Relaxed surfaces of LiPd2Be15 (P3m1)

Miller indices refer to the conventional cell with roughly a = 4.2 Å, c = 10.4 Å. A slab's termination, or an adsorbate's site, needn't be the most stable one. Unless it was free, the lattice is the bulk crystal's, which may come from another functional.

A (0001) slab (15 Be, 1 Li and 2 Pd atoms), relaxed in r2SCAN with the first 6 atoms held:
18
Lattice="4.2212 0 0 -2.1106 3.6557 0 0 0 23.3797" pbc="T T F"
Be 1.055 0.609 10.598
Be 3.166 0.609 10.598
Be 2.111 2.437 10.598
Pd 0 2.437 11.915
Be 0 0 12.347
Be 2.111 1.219 12.679
Be -1.021 1.848 7.227
Be 1.021 1.848 7.227
Be 0 3.616 7.227
Pd 0 0 8.46
Be 2.111 1.219 8.867
Be 0 2.437 9.327
Be 0 1.224 14.075
Be -1.05 3.043 14.075
Be 1.05 3.043 14.075
Be 2.111 1.219 15.176
Be 0 2.437 15.765
Li 0 0 16.524

A (0001) slab (30 Be, 2 Li and 4 Pd atoms), relaxed in r2SCAN with the first 16 atoms held:
36
Lattice="4.2212 0 0 0 7.3113 0 0 0 24.6932" pbc="T T F"
Be 2.111 1.219 10.169
Be 0 4.874 10.169
Be 0 2.437 10.611
Be 2.111 6.093 10.611
Be 1.055 0.609 11.911
Be 3.166 0.609 11.911
Be 2.111 2.437 11.911
Be 1.055 4.265 11.911
Be 3.166 4.265 11.911
Be 0 6.093 11.911
Pd 0 2.437 13.228
Pd 2.111 6.093 13.228
Be 0 0 13.661
Be 2.111 3.656 13.661
Be 2.111 1.219 13.993
Be 0 4.874 13.993
Li 0 0.038 6.955
Be 1.039 1.846 8.471
Be 3.182 1.846 8.471
Be 0 3.629 8.471
Be 1.079 5.498 8.491
Be 3.142 5.498 8.491
Be 2.111 7.299 8.472
Pd 2.111 3.658 9.789
Pd 0 7.31 9.82
Be 0 1.232 15.317
Be 1.053 3.038 15.403
Be 3.169 3.038 15.403
Be 1.058 6.729 15.397
Be 3.163 6.729 15.397
Be 2.111 4.879 15.452
Be 2.111 1.243 16.373
Be 0 4.865 16.45
Be 0 2.293 17.073
Be 2.111 6.177 17.087
Li 2.111 3.632 17.715

A (01-11) slab (45 Be, 3 Li and 6 Pd atoms), relaxed in r2SCAN with the first 18 atoms held:
54
Lattice="4.2212 0 0 -2.1106 11.0363 0 0 0 23.3697" pbc="T T F"
Be 0 1.183 10.604
Be 1.052 3.058 10.589
Be 3.169 3.058 10.589
Be 2.111 4.879 10.598
Be -1.055 6.725 10.595
Be 1.055 6.725 10.595
Be 0 8.577 10.591
Be -1.064 10.399 10.602
Be 1.064 10.399 10.602
Be 2.111 1.186 11.894
Pd 0 4.914 11.877
Pd 2.111 8.573 11.884
Be 2.111 3.665 12.319
Be 0 7.33 12.32
Be 2.111 10.999 12.313
Li 0 2.425 12.751
Be 2.111 6.104 12.751
Be 0 9.698 12.78
Be 1.085 1.783 7.2
Be 3.136 1.783 7.2
Be 0 3.695 7.233
Be -1.082 9.207 7.224
Be 1.082 9.207 7.224
Be 0 11.032 7.177
Be -1.009 5.491 7.262
Be 1.009 5.491 7.262
Be 2.111 7.432 7.28
Pd 2.111 3.682 8.457
Pd 0 7.367 8.454
Be 2.111 10.989 8.484
Be 0 2.438 8.851
Be 2.111 6.122 8.874
Be 0 9.811 8.865
Li 2.111 1.182 9.33
Be 0 4.891 9.348
Be 2.111 8.55 9.332
Be 1.073 0.571 14.002
Be 3.148 0.571 14.002
Be 0 6.083 13.983
Be -1.056 7.94 14.026
Be 1.056 7.94 14.026
Be 2.111 9.782 14.02
Be 2.111 2.392 14.16
Be 1.056 4.231 14.187
Be 3.165 4.231 14.187
Be 0 2.233 15.165
Pd 0 9.771 15.248
Pd 2.111 6.165 15.284
Be 2.111 1.008 15.807
Be 2.111 8.557 15.848
Be 0 5.22 15.851
Be 0 7.411 15.861
Be 2.111 10.956 15.863
Li 2.111 3.642 16.48

A (10-10) slab (45 Be, 3 Li and 6 Pd atoms), relaxed in r2SCAN with the first 22 atoms held:
54
Lattice="4.2212 0 0 0 10.4132 0 0 0 25.247" pbc="T T F"
Be 2.111 3.032 10.796
Be 2.111 6.856 10.796
Be 0 8.238 10.786
Be 2.111 9.531 10.796
Be 1.055 4.774 11.405
Be 3.166 4.774 11.405
Li 0 0.003 12.014
Be 2.111 1.317 12.018
Pd 0 2.642 12.014
Be 0 6.524 12.014
Be 1.064 8.238 12.628
Be 3.158 8.238 12.628
Be 2.111 3.474 13.233
Be 0 4.774 13.233
Pd 2.111 6.091 13.233
Be 2.111 9.956 13.233
Be 1.059 1.317 13.84
Be 3.163 1.317 13.84
Be 2.111 8.238 14.442
Be 0 3.032 14.451
Be 0 6.856 14.451
Be 0 9.531 14.451
Be 0 3.036 7.302
Be 1.021 4.724 7.824
Be 3.2 4.724 7.824
Li 2.111 10.322 7.915
Be 0 1.342 8.371
Pd 2.111 2.632 8.4
Be 2.111 6.539 8.51
Be 1.075 8.253 9.006
Be 3.146 8.253 9.006
Be 0 3.468 9.637
Be 2.111 4.769 9.581
Pd 0 6.104 9.578
Be 0 9.955 9.557
Be 1.069 1.277 10.168
Be 3.152 1.277 10.168
Be 1.056 4.762 15.081
Be 3.165 4.762 15.081
Li 2.111 10.407 15.612
Be 0 1.379 15.715
Be 2.111 6.518 15.652
Pd 2.111 2.643 15.758
Be 1.035 8.255 16.249
Be 3.187 8.255 16.249
Be 0 3.54 16.635
Pd 0 6.075 16.841
Be 2.111 4.798 17.005
Be 0 9.924 17.087
Be 1.107 1.22 17.443
Be 3.114 1.22 17.443
Be 2.111 7.025 17.771
Be 2.111 9.519 17.819
Be 0 8.037 18.085

A (01-12) slab (60 Be, 4 Li and 8 Pd atoms), relaxed in r2SCAN with the first 29 atoms held:
72
Lattice="4.2212 0 0 0 12.7236 0 0 0 26.7337" pbc="T T F"
Be 1.055 5.658 11.121
Be 3.166 5.658 11.121
Li 0 0.002 11.37
Be 0 3.882 11.624
Be 0 10.238 11.616
Pd 0 7.786 11.86
Be 1.059 2.127 12.109
Be 3.163 2.127 12.109
Be 2.111 9.112 12.418
Be 2.111 0.326 12.631
Be 2.111 6.708 12.617
Pd 2.111 4.263 12.845
Be 1.064 11.297 13.124
Be 3.158 11.297 13.124
Be 0 5.644 13.364
Be 0 3.18 13.61
Be 0 9.541 13.606
Be 0 0.678 13.873
Be 1.055 7.758 14.113
Be 3.166 7.758 14.113
Li 2.111 2.103 14.362
Be 2.111 5.983 14.615
Be 2.111 12.339 14.608
Pd 2.111 9.887 14.852
Be 1.052 4.227 15.101
Be 3.169 4.227 15.101
Be 0 11.213 15.41
Be 0 2.427 15.623
Be 0 8.809 15.609
Be 1.003 7.21 7.38
Be 3.218 7.21 7.38
Be 0 5.424 7.706
Li 2.111 10.639 8.023
Be 1.089 3.534 8.224
Be 3.132 3.534 8.224
Be 0 8.938 8.302
Be 2.111 1.789 8.662
Be 2.111 8.285 8.655
Pd 2.111 5.675 8.853
Be 1.047 12.708 9.164
Be 3.174 12.708 9.164
Be 0 6.993 9.505
Be 0 4.607 9.62
Be 0 10.913 9.552
Pd 0 2.13 9.875
Be 1.06 9.225 10.181
Be 3.161 9.225 10.181
Be 2.111 3.542 10.389
Be 2.111 1.102 10.613
Be 2.111 7.439 10.616
Be 2.111 11.255 10.885
Pd 0 6.346 15.846
Be 1.043 0.683 16.103
Be 3.179 0.683 16.103
Be 2.111 7.719 16.39
Be 2.111 5.341 16.622
Be 2.111 11.639 16.587
Be 2.111 2.67 16.795
Be 1.052 9.87 17.093
Be 3.169 9.87 17.093
Li 0 4.193 17.36
Be 0 8.053 17.555
Be 0 1.673 17.7
Pd 0 11.987 17.789
Be 2.111 0.508 18.075
Be 1.071 6.312 18.247
Be 3.15 6.312 18.247
Be 2.111 4.245 18.455
Be 2.111 10.944 18.699
Pd 2.111 8.482 18.752
Be 0 9.862 19.024
Be 0 7.752 19.585
